Relaxed structures from a DFT study of a free-standing (10-10) film of 4 cation layers cut from wurtzite (P63mc) AlN; bare

They can include metastable forms, forms that only their symmetry keeps from distorting, and reference structures, such as a clean host or a free molecule. Many lattices were held, and may come from another functional. Learned potentials proposed many of the starting structures, and made any amorphous part.

A film (8 Al and 8 N atoms), relaxed in r2SCAN+rVV10:
16
Lattice="3.1017 0 0 0 4.9695 0 0 0 22.9" pbc="T T F"
N 3.093 2.017 7.021
Al 3.093 0.268 7.226
Al 1.542 2.6 7.786
N 1.542 4.496 7.865
Al 1.542 0.154 9.702
N 1.542 2.04 9.662
Al 3.093 2.62 10.533
N 3.093 4.521 10.557
N 3.093 2.036 12.343
Al 3.093 0.135 12.366
Al 1.542 2.639 13.197
N 1.542 4.525 13.238
N 1.542 2.012 15.035
Al 1.542 0.115 15.113
Al 3.093 2.753 15.673
N 3.093 4.502 15.879
